Relaxed structures: Mg5Si3

The amount of Pb in Mg5Si3 was varied, by putting it in place of one Si atom (5-fold site) in cells of 64, 32 and 16 atoms. In each cell the atoms and the lattice relaxed.

Mg5Si3 (I4/mcm), relaxed in N12 (VASP):
{"group": "I4/mcm", "cell": {"a": 6.583, "c": 13.178}, "sites": [["Mg", "4c", 0, 0, 0], ["Mg", "16l", 0.1747, 0.3253, 0.3517], ["Si", "4a", 0, 0, 0.25], ["Si", "8h", 0.1242, 0.3758, 0]]}

Pb substituting for Si (5-fold site) in Mg5Si3 (I4/mcm), 4.17% Pb, relaxed in PBEsol (our DFT code):
{"group": "Imm2", "cell": {"a": 9.566, "b": 13.506, "c": 19.197}, "sites": [["Mg", "4c", 0.2387, 0, 0.0029], ["Mg", "4c", 0.2487, 0, 0.7484], ["Mg", "4c", 0.2498, 0, 0.4997], ["Mg", "4c", 0.25, 0, 0.2505], ["Mg", "4d", 0, 0.1472, 0.7866], ["Mg", "4d", 0, 0.1479, 0.2877], ["Mg", "4d", 0, 0.1479, 0.4622], ["Mg", "4d", 0, 0.1481, 0.9621], ["Mg", "4d", 0, 0.34, 0.5491], ["Mg", "4d", 0, 0.3496, 0.2093], ["Mg", "4d", 0, 0.3521, 0.0365], ["Mg", "4d", 0, 0.3527, 0.7145], ["Mg", "8e", 0.1744, 0.1479, 0.6244], ["Mg", "8e", 0.1748, 0.1485, 0.1258], ["Mg", "8e", 0.1752, 0.3532, 0.8752], ["Mg", "8e", 0.1816, 0.3495, 0.371], ["Pb", "2b", 0, 0.5, 0.443], ["Si", "2a", 0, 0, 0.0661], ["Si", "2a", 0, 0, 0.1884], ["Si", "2a", 0, 0, 0.5628], ["Si", "2a", 0, 0, 0.6858], ["Si", "2b", 0, 0.5, 0.3049], ["Si", "2b", 0, 0.5, 0.8139], ["Si", "2b", 0, 0.5, 0.9364], ["Si", "4c", 0.123, 0.5, 0.1238], ["Si", "4c", 0.1232, 0, 0.3751], ["Si", "4c", 0.1233, 0.5, 0.6259], ["Si", "4c", 0.1234, 0, 0.8744], ["Si", "8e", 0.2491, 0.2496, 0.9993], ["Si", "8e", 0.2494, 0.2513, 0.7495]]}

Pb substituting for Si (5-fold site) in Mg5Si3 (I4/mcm), 4.17% Pb, relaxed in N12 (VASP):
{"group": "Imm2", "cell": {"a": 9.38, "b": 13.123, "c": 18.819}, "sites": [["Mg", "4c", 0.2358, 0, 0.0031], ["Mg", "4c", 0.2491, 0, 0.7484], ["Mg", "4c", 0.2496, 0, 0.4995], ["Mg", "4c", 0.2498, 0.5, 0.7503], ["Mg", "4d", 0, 0.1476, 0.7867], ["Mg", "4d", 0, 0.1481, 0.9618], ["Mg", "4d", 0, 0.1483, 0.4612], ["Mg", "4d", 0, 0.1485, 0.2882], ["Mg", "4d", 0, 0.3376, 0.551], ["Mg", "4d", 0, 0.3498, 0.2092], ["Mg", "4d", 0, 0.3517, 0.0369], ["Mg", "4d", 0, 0.3533, 0.7149], ["Mg", "8e", 0.1739, 0.1485, 0.1256], ["Mg", "8e", 0.1744, 0.3529, 0.8752], ["Mg", "8e", 0.1748, 0.1473, 0.6246], ["Mg", "8e", 0.181, 0.3486, 0.3699], ["Pb", "2b", 0, 0.5, 0.4459], ["Si", "2a", 0, 0, 0.0667], ["Si", "2a", 0, 0, 0.1894], ["Si", "2a", 0, 0, 0.5623], ["Si", "2a", 0, 0, 0.6861], ["Si", "2b", 0, 0.5, 0.306], ["Si", "2b", 0, 0.5, 0.8139], ["Si", "2b", 0, 0.5, 0.937], ["Si", "4c", 0.1234, 0.5, 0.1237], ["Si", "4c", 0.1238, 0.5, 0.6253], ["Si", "4c", 0.1238, 0, 0.3748], ["Si", "4c", 0.1243, 0, 0.8743], ["Si", "8e", 0.2492, 0.2517, 0.7488], ["Si", "8e", 0.2499, 0.2511, 0.4993]]}

Pb substituting for Si (5-fold site) in Mg5Si3 (I4/mcm), 4.17% Pb, relaxed in r2SCAN (our DFT code):
{"group": "Imm2", "cell": {"a": 9.57, "b": 13.612, "c": 19.216}, "sites": [["Mg", "4c", 0.2397, 0, 0.0028], ["Mg", "4c", 0.249, 0, 0.7484], ["Mg", "4c", 0.2499, 0.5, 0.7504], ["Mg", "4c", 0.25, 0, 0.4997], ["Mg", "4d", 0, 0.1456, 0.7853], ["Mg", "4d", 0, 0.1458, 0.4638], ["Mg", "4d", 0, 0.1459, 0.2862], ["Mg", "4d", 0, 0.1466, 0.9636], ["Mg", "4d", 0, 0.3421, 0.5472], ["Mg", "4d", 0, 0.3514, 0.2106], ["Mg", "4d", 0, 0.3539, 0.7151], ["Mg", "4d", 0, 0.3541, 0.0354], ["Mg", "8e", 0.1768, 0.1466, 0.6244], ["Mg", "8e", 0.1778, 0.1469, 0.1258], ["Mg", "8e", 0.1781, 0.355, 0.8752], ["Mg", "8e", 0.1852, 0.3511, 0.3716], ["Pb", "2b", 0, 0.5, 0.4419], ["Si", "2a", 0, 0, 0.0658], ["Si", "2a", 0, 0, 0.1876], ["Si", "2a", 0, 0, 0.5633], ["Si", "2a", 0, 0, 0.6856], ["Si", "2b", 0, 0.5, 0.305], ["Si", "2b", 0, 0.5, 0.814], ["Si", "2b", 0, 0.5, 0.9358], ["Si", "4c", 0.1226, 0, 0.3751], ["Si", "4c", 0.1226, 0.5, 0.1238], ["Si", "4c", 0.1227, 0, 0.8744], ["Si", "4c", 0.1228, 0.5, 0.626], ["Si", "8e", 0.2486, 0.2503, 0.9994], ["Si", "8e", 0.2497, 0.2513, 0.7499]]}

Pb substituting for Si (5-fold site) in Mg5Si3 (I4/mcm), 4.17% Pb, relaxed in HSE06 (our DFT code):
{"group": "Imm2", "cell": {"a": 9.566, "b": 13.749, "c": 19.169}, "sites": [["Mg", "4c", 0.2399, 0, 0.0027], ["Mg", "4c", 0.2489, 0, 0.7484], ["Mg", "4c", 0.2499, 0.5, 0.7504], ["Mg", "4c", 0.25, 0.5, 0.9998], ["Mg", "4d", 0, 0.1447, 0.7836], ["Mg", "4d", 0, 0.1447, 0.4653], ["Mg", "4d", 0, 0.1449, 0.285], ["Mg", "4d", 0, 0.1457, 0.9653], ["Mg", "4d", 0, 0.3438, 0.5449], ["Mg", "4d", 0, 0.352, 0.2122], ["Mg", "4d", 0, 0.3552, 0.034], ["Mg", "4d", 0, 0.3552, 0.7167], ["Mg", "8e", 0.1804, 0.1453, 0.6244], ["Mg", "8e", 0.1807, 0.1457, 0.1259], ["Mg", "8e", 0.1808, 0.3561, 0.8752], ["Mg", "8e", 0.188, 0.3517, 0.3718], ["Pb", "2b", 0, 0.5, 0.4406], ["Si", "2a", 0, 0, 0.0658], ["Si", "2a", 0, 0, 0.1878], ["Si", "2a", 0, 0, 0.5632], ["Si", "2a", 0, 0, 0.6857], ["Si", "2b", 0, 0.5, 0.304], ["Si", "2b", 0, 0.5, 0.8139], ["Si", "2b", 0, 0.5, 0.9358], ["Si", "4c", 0.1225, 0.5, 0.124], ["Si", "4c", 0.1227, 0, 0.3751], ["Si", "4c", 0.1227, 0.5, 0.6259], ["Si", "4c", 0.1228, 0, 0.8744], ["Si", "8e", 0.2484, 0.2505, 0.9998], ["Si", "8e", 0.2495, 0.2516, 0.7499]]}

Pb substituting for Si (5-fold site) in Mg5Si3 (I4/mcm), 8.33% Pb, relaxed in PBEsol (our DFT code):
{"group": "Cmm2", "cell": {"a": 9.586, "b": 13.552, "c": 9.666}, "sites": [["Mg", "4d", 0.238, 0.5, 0.5052], ["Mg", "4d", 0.2488, 0.5, 0.9978], ["Mg", "4e", 0, 0.15, 0.9229], ["Mg", "4e", 0, 0.1603, 0.5955], ["Mg", "4e", 0, 0.3517, 0.4233], ["Mg", "4e", 0, 0.3525, 0.0743], ["Mg", "8f", 0.1743, 0.3513, 0.7504], ["Mg", "8f", 0.181, 0.1496, 0.2422], ["Pb", "2a", 0, 0, 0.3869], ["Si", "2a", 0, 0, 0.1108], ["Si", "2b", 0, 0.5, 0.6315], ["Si", "2b", 0, 0.5, 0.8757], ["Si", "4c", 0.25, 0.25, 0.4975], ["Si", "4c", 0.25, 0.25, 0.9977], ["Si", "4d", 0.1229, 0, 0.749], ["Si", "4d", 0.1234, 0.5, 0.2492]]}

Pb substituting for Si (5-fold site) in Mg5Si3 (I4/mcm), 8.33% Pb, relaxed in N12 (VASP):
{"group": "Cmm2", "cell": {"a": 9.418, "b": 13.163, "c": 9.479}, "sites": [["Mg", "4d", 0.2349, 0.5, 0.5051], ["Mg", "4d", 0.2494, 0.5, 0.9972], ["Mg", "4e", 0, 0.149, 0.9238], ["Mg", "4e", 0, 0.1631, 0.5995], ["Mg", "4e", 0, 0.3513, 0.4214], ["Mg", "4e", 0, 0.352, 0.0747], ["Mg", "8f", 0.1738, 0.3519, 0.7508], ["Mg", "8f", 0.1803, 0.1503, 0.2397], ["Pb", "2a", 0, 0, 0.3938], ["Si", "2a", 0, 0, 0.114], ["Si", "2b", 0, 0.5, 0.6324], ["Si", "2b", 0, 0.5, 0.8773], ["Si", "4c", 0.25, 0.25, 0.4973], ["Si", "4c", 0.25, 0.25, 0.9955], ["Si", "4d", 0.1231, 0, 0.7473], ["Si", "4d", 0.1241, 0.5, 0.2484]]}

Pb substituting for Si (5-fold site) in Mg5Si3 (I4/mcm), 8.33% Pb, relaxed in r2SCAN (our DFT code):
{"group": "Cmm2", "cell": {"a": 9.595, "b": 13.644, "c": 9.68}, "sites": [["Mg", "4d", 0.2394, 0.5, 0.5051], ["Mg", "4d", 0.249, 0.5, 0.9977], ["Mg", "4e", 0, 0.1488, 0.924], ["Mg", "4e", 0, 0.1579, 0.5927], ["Mg", "4e", 0, 0.3536, 0.427], ["Mg", "4e", 0, 0.3545, 0.0712], ["Mg", "8f", 0.1762, 0.3525, 0.7505], ["Mg", "8f", 0.1849, 0.1478, 0.243], ["Pb", "2a", 0, 0, 0.384], ["Si", "2a", 0, 0, 0.1107], ["Si", "2b", 0, 0.5, 0.6309], ["Si", "2b", 0, 0.5, 0.874], ["Si", "4c", 0.25, 0.25, 0.4979], ["Si", "4c", 0.25, 0.25, 0.9991], ["Si", "4d", 0.1225, 0.5, 0.2492], ["Si", "4d", 0.1225, 0, 0.7494]]}

Pb substituting for Si (5-fold site) in Mg5Si3 (I4/mcm), 8.33% Pb, relaxed in HSE06 (our DFT code):
{"group": "Cmm2", "cell": {"a": 9.581, "b": 13.791, "c": 9.66}, "sites": [["Mg", "4d", 0.2395, 0.5, 0.5051], ["Mg", "4d", 0.2486, 0.5, 0.9978], ["Mg", "4e", 0, 0.1482, 0.9268], ["Mg", "4e", 0, 0.1566, 0.589], ["Mg", "4e", 0, 0.3547, 0.4303], ["Mg", "4e", 0, 0.3553, 0.0687], ["Mg", "8f", 0.1794, 0.3536, 0.7506], ["Mg", "8f", 0.1877, 0.1474, 0.2434], ["Pb", "2a", 0, 0, 0.3815], ["Si", "2a", 0, 0, 0.1089], ["Si", "2b", 0, 0.5, 0.6307], ["Si", "2b", 0, 0.5, 0.874], ["Si", "4c", 0.25, 0.25, 0.499], ["Si", "4c", 0.25, 0.25, 0.9994], ["Si", "4d", 0.1225, 0, 0.7493], ["Si", "4d", 0.1229, 0.5, 0.2491]]}

Pb substituting for Si (5-fold site) in Mg5Si3 (I4/mcm), 16.7% Pb, relaxed in PBEsol (our DFT code):
{"group": "Fmm2", "cell": {"a": 9.674, "b": 13.526, "c": 9.829}, "sites": [["Mg", "8c", 0, 0.1499, 0.6703], ["Mg", "8c", 0, 0.16, 0.3467], ["Mg", "8d", 0.2397, 0, 0.7524], ["Mg", "16e", 0.1801, 0.1503, 0.9924], ["Pb", "4a", 0, 0, 0.1368], ["Si", "4a", 0, 0, 0.8669], ["Si", "8b", 0.25, 0.25, 0.2461], ["Si", "8d", 0.1227, 0, 0.4978]]}

Pb substituting for Si (5-fold site) in Mg5Si3 (I4/mcm), 16.7% Pb, relaxed in N12 (VASP):
{"group": "Fmm2", "cell": {"a": 9.534, "b": 13.2, "c": 9.626}, "sites": [["Mg", "8c", 0, 0.1482, 0.6719], ["Mg", "8c", 0, 0.1623, 0.3478], ["Mg", "8d", 0.2361, 0, 0.7516], ["Mg", "16e", 0.1813, 0.1495, 0.9907], ["Pb", "4a", 0, 0, 0.1436], ["Si", "4a", 0, 0, 0.8703], ["Si", "8b", 0.25, 0.25, 0.2448], ["Si", "8d", 0.1227, 0, 0.4954]]}

Pb substituting for Si (5-fold site) in Mg5Si3 (I4/mcm), 16.7% Pb, relaxed in r2SCAN (our DFT code):
{"group": "Fmm2", "cell": {"a": 9.667, "b": 13.667, "c": 9.827}, "sites": [["Mg", "8c", 0, 0.1483, 0.6731], ["Mg", "8c", 0, 0.157, 0.3426], ["Mg", "8d", 0.241, 0, 0.7523], ["Mg", "16e", 0.183, 0.1488, 0.9933], ["Pb", "4a", 0, 0, 0.133], ["Si", "4a", 0, 0, 0.8645], ["Si", "8b", 0.25, 0.25, 0.2484], ["Si", "8d", 0.1221, 0, 0.4982]]}

Pb substituting for Si (5-fold site) in Mg5Si3 (I4/mcm), 16.7% Pb, relaxed in HSE06 (our DFT code):
{"group": "Fmm2", "cell": {"a": 9.672, "b": 13.848, "c": 9.791}, "sites": [["Mg", "8c", 0, 0.1467, 0.6776], ["Mg", "8c", 0, 0.1549, 0.3373], ["Mg", "8d", 0.2414, 0, 0.7522], ["Mg", "16e", 0.1871, 0.1473, 0.9941], ["Pb", "4a", 0, 0, 0.1303], ["Si", "4a", 0, 0, 0.8623], ["Si", "8b", 0.25, 0.25, 0.2504], ["Si", "8d", 0.1219, 0, 0.4981]]}
